Relaxed crystal structures

TaRuTe4 (Pmn21), relaxed in r2SCAN:
{"group": "Pmn2_1", "cell": {"a": 3.723, "b": 12.574, "c": 13.989}, "sites": [["Ta", "2a", 0, 0.0484, 0.004], ["Ta", "2a", 0, 0.2828, 0.4907], ["Ru", "2a", 0, 0.5336, 0.0023], ["Ru", "2a", 0, 0.7692, 0.4895], ["Te", "2a", 0, 0.0732, 0.3956], ["Te", "2a", 0, 0.1877, 0.8588], ["Te", "2a", 0, 0.3416, 0.0908], ["Te", "2a", 0, 0.425, 0.633], ["Te", "2a", 0, 0.5776, 0.3999], ["Te", "2a", 0, 0.6676, 0.8532], ["Te", "2a", 0, 0.839, 0.1009], ["Te", "2a", 0, 0.9008, 0.6414]]}

TaRuTe2 (P2/c), relaxed in r2SCAN:
{"group": "P2/c", "cell": {"a": 6.433, "b": 7.871, "c": 10.015, "beta": 126.48}, "sites": [["Ru", "4g", 0.148, 0.1021, 0.4923], ["Ta", "4g", 0.314, 0.0226, 0.3097], ["Te", "2e", 0, 0.321, 0.25], ["Te", "2f", 0.5, 0.7124, 0.25], ["Te", "4g", 0.2569, 0.2257, 1]]}

TaRhTe2 (P2/c), relaxed in r2SCAN:
{"group": "P2/c", "cell": {"a": 6.493, "b": 7.869, "c": 9.859, "beta": 125.76}, "sites": [["Rh", "4g", 0.1466, 0.1063, 0.4898], ["Ta", "4g", 0.3083, 0.0307, 0.3015], ["Te", "2e", 0, 0.3287, 0.25], ["Te", "2f", 0.5, 0.7186, 0.25], ["Te", "4g", 0.2588, 0.2217, 1.0007]]}

RuTa4Te4 (Ibam), relaxed in r2SCAN:
{"group": "Ibam", "cell": {"a": 10.958, "b": 19.206, "c": 4.914}, "sites": [["Ru", "4a", 0, 0, 0.25], ["Ta", "8j", 0.0837, 0.1145, 0], ["Ta", "8j", 0.2018, 0.9525, 0], ["Te", "8j", 0.1388, 0.8084, 0], ["Te", "8j", 0.1627, 0.5796, 0]]}

RuTa4Te4 (C2/c), relaxed in r2SCAN:
{"group": "C2/c", "cell": {"a": 12.002, "b": 19.477, "c": 4.914, "beta": 114.43}, "sites": [["Ru", "4e", 0, 0.0122, 0.25], ["Ta", "8f", 0.0824, 0.1149, 0.0781], ["Ta", "8f", 0.1991, 0.9525, 0.1986], ["Te", "8f", 0.1409, 0.8092, 0.1336], ["Te", "8f", 0.1644, 0.578, 0.1613]]}

Ru3Al2Te (P4/nmm), relaxed in r2SCAN:
{"group": "P4/nmm", "origin": 1, "cell": {"a": 4.159, "c": 12.208}, "sites": [["Ru", "2a", 0, 0, 0], ["Ru", "4f", 0, 0, 0.2467], ["Al", "2c", 0, 0.5, 0.1167], ["Al", "2c", 0, 0.5, 0.8726], ["Te", "2c", 0, 0.5, 0.38]]}

Ni2RuAl2Te (P4/nmm), relaxed in r2SCAN:
{"group": "P4/nmm", "origin": 1, "cell": {"a": 4.078, "c": 11.766}, "sites": [["Ru", "2a", 0, 0, 0], ["Ni", "4f", 0, 0, 0.2486], ["Al", "2c", 0, 0.5, 0.1271], ["Al", "2c", 0, 0.5, 0.869], ["Te", "2c", 0, 0.5, 0.3805]]}

Ni4RuAlTe2 (I4/mmm), relaxed in r2SCAN:
{"group": "I4/mmm", "cell": {"a": 3.662, "c": 20.793}, "sites": [["Al", "2a", 0, 0, 0], ["Ru", "2b", 0, 0, 0.5], ["Ni", "8g", 0, 0.5, 0.0871], ["Te", "4e", 0, 0, 0.3306]]}

Ni4RuBe4Te (P4/nmm), relaxed in r2SCAN:
{"group": "P4/nmm", "origin": 1, "cell": {"a": 3.72, "c": 17.088}, "sites": [["Ru", "2a", 0, 0, 0], ["Ni", "4f", 0, 0, 0.1621], ["Ni", "4f", 0, 0, 0.3115], ["Be", "2c", 0, 0.5, 0.0875], ["Be", "2c", 0, 0.5, 0.9126], ["Be", "2c", 0, 0.5, 0.2356], ["Be", "2c", 0, 0.5, 0.7632], ["Te", "2c", 0, 0.5, 0.411]]}

Ni5Be4Te (P4/nmm), relaxed in r2SCAN:
{"group": "P4/nmm", "origin": 1, "cell": {"a": 3.648, "c": 17.106}, "sites": [["Ni", "2a", 0, 0, 0], ["Ni", "4f", 0, 0, 0.1518], ["Ni", "4f", 0, 0, 0.3041], ["Be", "2c", 0, 0.5, 0.0764], ["Be", "2c", 0, 0.5, 0.9242], ["Be", "2c", 0, 0.5, 0.2279], ["Be", "2c", 0, 0.5, 0.7711], ["Te", "2c", 0, 0.5, 0.406]]}

Ni5RuAl3Te (P4/nmm), relaxed in r2SCAN:
{"group": "P4/nmm", "origin": 1, "cell": {"a": 4.056, "c": 17.318}, "sites": [["Ru", "2a", 0, 0, 0], ["Al", "2c", 0, 0.5, 0.0893], ["Al", "2c", 0, 0.5, 0.9138], ["Ni", "4f", 0, 0, 0.1689], ["Ni", "2c", 0, 0.5, 0.2489], ["Al", "2c", 0, 0.5, 0.7483], ["Ni", "4f", 0, 0, 0.3278], ["Te", "2c", 0, 0.5, 0.4136]]}

Ni5RuAl3Te (P4/nmm), relaxed in HSE06:
{"group": "P4/nmm", "origin": 1, "cell": {"a": 4.112, "c": 17.607}, "sites": [["Ru", "2a", 0, 0, 0], ["Al", "2c", 0, 0.5, 0.0839], ["Al", "2c", 0, 0.5, 0.9198], ["Ni", "4f", 0, 0, 0.1623], ["Ni", "2c", 0, 0.5, 0.2413], ["Al", "2c", 0, 0.5, 0.7579], ["Ni", "4f", 0, 0, 0.3209], ["Te", "2c", 0, 0.5, 0.4102]]}

Co2RuAl2Te (P4/nmm), relaxed in r2SCAN:
{"group": "P4/nmm", "origin": 1, "cell": {"a": 4.098, "c": 11.889}, "sites": [["Ru", "2a", 0, 0, 0], ["Co", "4f", 0, 0, 0.249], ["Al", "2c", 0, 0.5, 0.1237], ["Al", "2c", 0, 0.5, 0.8699], ["Te", "2c", 0, 0.5, 0.3762]]}

Ni6Ru7Al12Te (P-4m2), relaxed in r2SCAN:
{"group": "P-4m2", "cell": {"a": 4.184, "c": 40.439}, "sites": [["Ni", "1a", 0, 0, 0], ["Ni", "1b", 0.5, 0.5, 0], ["Al", "2g", 0, 0.5, 0.0352], ["Al", "2g", 0, 0.5, 0.9648], ["Ru", "2e", 0, 0, 0.0705], ["Ru", "2f", 0.5, 0.5, 0.0705], ["Al", "2g", 0, 0.5, 0.1058], ["Al", "2g", 0, 0.5, 0.8942], ["Ni", "2e", 0, 0, 0.141], ["Ni", "2f", 0.5, 0.5, 0.141], ["Al", "2g", 0, 0.5, 0.1762], ["Al", "2g", 0, 0.5, 0.8238], ["Ru", "2e", 0, 0, 0.2116], ["Ru", "2f", 0.5, 0.5, 0.2115], ["Al", "2g", 0, 0.5, 0.2469], ["Al", "2g", 0, 0.5, 0.7531], ["Ni", "2e", 0, 0, 0.282], ["Ni", "2f", 0.5, 0.5, 0.282], ["Al", "2g", 0, 0.5, 0.3171], ["Al", "2g", 0, 0.5, 0.6825], ["Ru", "2e", 0, 0, 0.3524], ["Ru", "2f", 0.5, 0.5, 0.3522], ["Al", "2g", 0, 0.5, 0.388], ["Al", "2g", 0, 0.5, 0.6096], ["Ru", "2e", 0, 0, 0.4263], ["Ni", "2f", 0.5, 0.5, 0.4251], ["Te", "2g", 0, 0.5, 0.4647]]}

Ni11Ru11Al20Te2 (P-4m2), relaxed in r2SCAN:
{"group": "P-4m2", "cell": {"a": 4.052, "c": 36.421}, "sites": [["Ru", "1a", 0, 0, 0], ["Ni", "1b", 0.5, 0.5, 0], ["Al", "2g", 0, 0.5, 0.0415], ["Al", "2g", 0, 0.5, 0.9585], ["Ru", "2e", 0, 0, 0.083], ["Ni", "2f", 0.5, 0.5, 0.0831], ["Al", "2g", 0, 0.5, 0.1246], ["Al", "2g", 0, 0.5, 0.8754], ["Ru", "2e", 0, 0, 0.1661], ["Ni", "2f", 0.5, 0.5, 0.1661], ["Al", "2g", 0, 0.5, 0.2078], ["Al", "2g", 0, 0.5, 0.7922], ["Ru", "2e", 0, 0, 0.2491], ["Ni", "2f", 0.5, 0.5, 0.2493], ["Al", "2g", 0, 0.5, 0.2909], ["Al", "2g", 0, 0.5, 0.7089], ["Ru", "2e", 0, 0, 0.332], ["Ni", "2f", 0.5, 0.5, 0.3325], ["Al", "2g", 0, 0.5, 0.3733], ["Al", "2g", 0, 0.5, 0.6242], ["Ru", "2e", 0, 0, 0.4152], ["Ni", "2f", 0.5, 0.5, 0.4161], ["Te", "2g", 0, 0.5, 0.4611]]}

Ni3Ru3Al4Te2 (P-4m2), relaxed in HSE06:
{"group": "P-4m2", "cell": {"a": 3.97, "c": 12.446}, "sites": [["Ru", "1a", 0, 0, 0], ["Ni", "1b", 0.5, 0.5, 0], ["Al", "2g", 0, 0.5, 0.1213], ["Al", "2g", 0, 0.5, 0.871], ["Ru", "2e", 0, 0, 0.2456], ["Ni", "2f", 0.5, 0.5, 0.2506], ["Te", "2g", 0, 0.5, 0.3811]]}

Ni11Ru11Al20Te2 (P-4m2), relaxed in r2SCAN:
{"group": "P-4m2", "cell": {"a": 4.093, "c": 35.829}, "sites": [["Ru", "1a", 0, 0, 0], ["Ni", "1b", 0.5, 0.5, 0], ["Al", "2g", 0, 0.5, 0.0419], ["Al", "2g", 0, 0.5, 0.9581], ["Ru", "2e", 0, 0, 0.0838], ["Ni", "2f", 0.5, 0.5, 0.0838], ["Al", "2g", 0, 0.5, 0.1259], ["Al", "2g", 0, 0.5, 0.8741], ["Ru", "2e", 0, 0, 0.1675], ["Ni", "2f", 0.5, 0.5, 0.1682], ["Al", "2g", 0, 0.5, 0.21], ["Al", "2g", 0, 0.5, 0.79], ["Ru", "2e", 0, 0, 0.2511], ["Ni", "2f", 0.5, 0.5, 0.2521], ["Al", "2g", 0, 0.5, 0.294], ["Al", "2g", 0, 0.5, 0.7059], ["Ru", "2e", 0, 0, 0.3358], ["Ru", "2f", 0.5, 0.5, 0.3363], ["Al", "2g", 0, 0.5, 0.3775], ["Al", "2g", 0, 0.5, 0.6213], ["Ni", "2e", 0, 0, 0.4173], ["Ni", "2f", 0.5, 0.5, 0.4174], ["Te", "2g", 0, 0.5, 0.4603]]}

Ni11Ru11Al20Te2 (P-4m2), relaxed in r2SCAN:
{"group": "P-4m2", "cell": {"a": 4.094, "c": 33.936}, "sites": [["Ru", "1a", 0, 0, 0], ["Ni", "1b", 0.5, 0.5, 0], ["Al", "2g", 0, 0.5, 0.0441], ["Al", "2g", 0, 0.5, 0.9558], ["Ru", "2e", 0, 0, 0.0885], ["Ni", "2f", 0.5, 0.5, 0.0882], ["Al", "2g", 0, 0.5, 0.1315], ["Al", "2g", 0, 0.5, 0.8673], ["Ru", "2e", 0, 0, 0.1779], ["Ni", "2f", 0.5, 0.5, 0.1765], ["Te", "2g", 0, 0.5, 0.2279], ["Al", "2g", 0, 0.5, 0.7721], ["Ru", "2e", 0, 0, 0.2778], ["Ni", "2f", 0.5, 0.5, 0.2793], ["Al", "2g", 0, 0.5, 0.3243], ["Al", "2g", 0, 0.5, 0.677], ["Ru", "2e", 0, 0, 0.3673], ["Ni", "2f", 0.5, 0.5, 0.3675], ["Al", "2g", 0, 0.5, 0.4117], ["Al", "2g", 0, 0.5, 0.5884], ["Ru", "2e", 0, 0, 0.4558], ["Ni", "2f", 0.5, 0.5, 0.4558], ["Al", "2g", 0, 0.5, 0.5]]}
